Relaxed surfaces of BeZn3S4 (I-42m)

Miller indices refer to the conventional cell with roughly a = 5.2 Å, c = 10.5 Å. A slab's termination, or an adsorbate's site, needn't be the most stable one. Unless it was free, the lattice is the bulk crystal's, which may come from another functional.

A (102) slab (6 Be, 24 S and 18 Zn atoms), relaxed in r2SCAN+rVV10:
48
Lattice="5.2479 0 0 0 14.8146 0 0 0 23.4283" pbc="T T F"
S 1.316 3.732 6.854
S 1.376 7.579 6.952
S 1.427 10.968 6.972
S 1.134 14.79 7.079
Zn 2.337 1.831 7.503
Zn 2.344 5.625 7.477
Be 2.348 9.259 7.531
Zn 2.338 12.947 7.51
Zn 0.104 3.706 8.82
Zn 0.069 11.11 8.83
S 4.101 1.745 8.947
Zn 0.075 7.421 8.86
S 3.904 9.271 8.858
Be 0.059 14.807 8.869
S 4.084 13.07 8.953
S 3.95 5.547 9.079
S 1.292 0.007 10.65
S 1.464 3.812 10.743
Zn 2.704 1.849 10.82
Be 2.7 5.545 10.819
S 1.468 7.283 10.771
Zn 2.682 9.26 10.844
Zn 2.688 12.947 10.839
S 1.266 11.093 10.865
Zn 0.064 3.698 12.589
S 3.89 5.552 12.563
Zn 0.058 7.385 12.585
Be 0.076 11.1 12.609
Zn 0.08 14.796 12.608
S 4.092 9.361 12.658
S 4.088 12.833 12.685
S 3.916 1.824 12.779
S 1.326 11.098 14.349
S 1.477 0.085 14.481
S 1.46 3.575 14.475
Be 2.683 1.838 14.559
Zn 2.692 5.535 14.598
S 1.28 7.374 14.57
Zn 2.699 9.224 14.569
Zn 2.728 12.939 14.608
Zn 4.961 -0.001 15.926
Zn 4.962 3.698 15.918
Be 4.972 7.385 15.897
Zn 4.968 11.02 15.951
S 3.758 1.855 16.349
S 4.051 5.677 16.456
S 4 9.066 16.476
S 3.94 12.913 16.575

A (110) slab (3 Be, 12 S and 9 Zn atoms), relaxed in r2SCAN+rVV10 with the first 8 atoms held:
24
Lattice="6.4107 0 0 -2.1147 6.0519 0 0 0 23.3431" pbc="T T F"
S 3.154 2.312 10.681
Zn 3.205 0 10.807
Zn -1.057 3.026 10.807
S -1.109 5.338 10.933
Be 0 0 12.662
S -0.005 2.124 12.662
Zn 2.148 3.026 12.662
S 2.289 5.356 12.662
S -1.16 5.374 6.873
S 3.061 2.378 7.125
Zn 2.915 0.178 7.502
Zn 5.089 3.242 7.502
Be 2.161 3.017 8.896
Zn -2.087 6.033 8.893
S 0.148 2.313 8.95
S 2.162 5.149 8.95
S -1.079 5.317 14.352
S 3.173 2.299 14.641
Zn -1.02 3.012 14.596
Zn 1.116 6.021 14.596
Zn 6.14 0.192 15.98
Be 1.887 3.212 15.953
S 0.12 2.362 16.502
S 2.106 5.159 16.502

A (001) slab (3 Be, 12 S and 9 Zn atoms), relaxed in r2SCAN+rVV10:
24
Lattice="5.2479 0 0 0 5.2479 0 0 0 29.6226" pbc="T T F"
Zn 0 2.624 8.011
S 3.867 1.051 8.289
S 1.381 4.197 8.289
Be 0 0 9.568
Zn 2.624 2.624 9.566
S 1.209 1.236 10.822
S 4.039 4.012 10.822
Zn 2.624 0 12.183
Zn 0 2.624 12.218
S 3.842 1.397 13.579
S 1.406 3.851 13.579
Zn 0 0 14.811
Be 2.624 2.624 14.811
S 1.406 1.397 16.043
S 3.842 3.851 16.043
Zn 2.624 0 17.44
Zn 0 2.624 17.405
S 4.039 1.236 18.8
S 1.209 4.012 18.8
Be 0 0 20.055
Zn 2.624 2.624 20.057
S 1.381 1.051 21.334
S 3.867 4.197 21.334
Zn 0 2.624 21.612

A (110) slab (5 Be, 20 S and 15 Zn atoms), relaxed in r2SCAN+rVV10 with the first 16 atoms held:
40
Lattice="6.4107 0 0 -2.1147 6.0519 0 0 0 30.7648" pbc="T T F"
Be 0 0 12.662
S -0.005 2.124 12.662
Zn 2.148 3.026 12.662
S 2.289 5.356 12.662
S -1.109 5.338 14.392
Zn 3.205 0 14.518
Zn -1.057 3.026 14.518
S 3.154 2.312 14.644
Zn 0 0 16.373
S 0.141 2.33 16.373
Be 2.148 3.026 16.373
S 2.143 5.15 16.373
S 3.154 2.312 18.103
Zn 3.205 0 18.229
Zn -1.057 3.026 18.229
S -1.109 5.338 18.354
S -1.173 5.383 6.87
S 3.045 2.389 7.12
Zn 2.899 0.191 7.505
Zn 5.072 3.252 7.505
Be 2.143 3.03 8.889
Zn -2.106 6.046 8.884
S 0.132 2.324 8.953
S 2.145 5.161 8.953
S 3.138 2.323 10.67
Zn 3.202 0.009 10.826
Zn 5.344 3.027 10.826
S -1.119 5.345 10.921
Be 6.408 0.002 20.058
S -0.019 2.132 20.106
Zn 2.141 3.031 20.062
S 2.277 5.367 20.106
S -1.091 5.325 21.768
Zn -1.038 3.025 22.035
Zn 1.098 6.034 22.035
S 3.157 2.31 22.057
Zn 6.128 0.201 23.394
Be 1.874 3.22 23.373
S 0.111 2.367 23.931
S 2.098 5.166 23.931

A (102) slab (9 Be, 36 S and 27 Zn atoms), relaxed in r2SCAN+rVV10 with the first 24 atoms held:
72
Lattice="5.2479 0 0 0 14.8146 0 0 0 28.9838" pbc="T T F"
S 3.847 5.553 12.525
Zn 0 3.689 12.64
Zn 0 7.393 12.64
S 4.025 9.359 12.629
Be 0 11.097 12.64
Zn 0 14.8 12.64
S 4.025 12.834 12.651
S 3.847 1.826 12.755
S 1.223 11.101 14.377
S 1.401 0.093 14.481
Be 2.624 1.83 14.492
S 1.401 3.567 14.503
Zn 2.624 5.534 14.492
Zn 2.624 9.237 14.492
Zn 2.624 12.941 14.492
S 1.223 7.374 14.607
S 3.847 1.834 16.229
Zn 0 3.675 16.344
S 4.025 5.641 16.333
Be 0 7.378 16.344
Zn 0 11.082 16.344
Zn 0 14.786 16.344
S 4.025 9.116 16.355
S 3.847 12.922 16.458
S 1.236 3.732 6.861
S 1.294 7.581 6.959
S 1.346 10.967 6.976
S 1.06 14.791 7.081
Zn 2.263 1.832 7.498
Zn 2.268 5.627 7.47
Be 2.272 9.259 7.529
Zn 2.263 12.945 7.503
Zn 0.032 3.707 8.834
Zn 5.244 11.11 8.842
S 4.028 1.746 8.943
Zn 0.002 7.42 8.874
S 3.83 9.271 8.851
S 4.01 13.07 8.943
Be 5.235 14.807 8.874
S 3.873 5.547 9.069
S 1.209 0.008 10.659
Zn 2.62 1.85 10.803
S 1.386 3.814 10.762
Be 2.625 5.546 10.804
S 1.39 7.282 10.79
Zn 2.602 9.256 10.824
Zn 2.606 12.95 10.818
S 1.192 11.092 10.88
S 1.192 7.383 18.104
Zn 2.62 1.81 18.181
Zn 2.606 5.525 18.166
Zn 2.602 9.219 18.16
S 1.39 11.193 18.194
Be 2.625 12.929 18.18
S 1.386 14.661 18.222
S 1.209 3.653 18.324
S 3.873 12.928 19.914
S 4.028 1.915 20.041
S 4.01 5.405 20.04
Be 5.235 3.668 20.11
Zn 5.244 7.365 20.141
S 3.83 9.204 20.133
Zn 0.002 11.055 20.109
Zn 0.032 14.768 20.15
Zn 2.263 1.828 21.486
Zn 2.263 5.53 21.481
Be 2.272 9.215 21.455
Zn 2.268 12.848 21.514
S 1.06 3.684 21.903
S 1.346 7.508 22.008
S 1.294 10.894 22.025
S 1.236 14.743 22.123
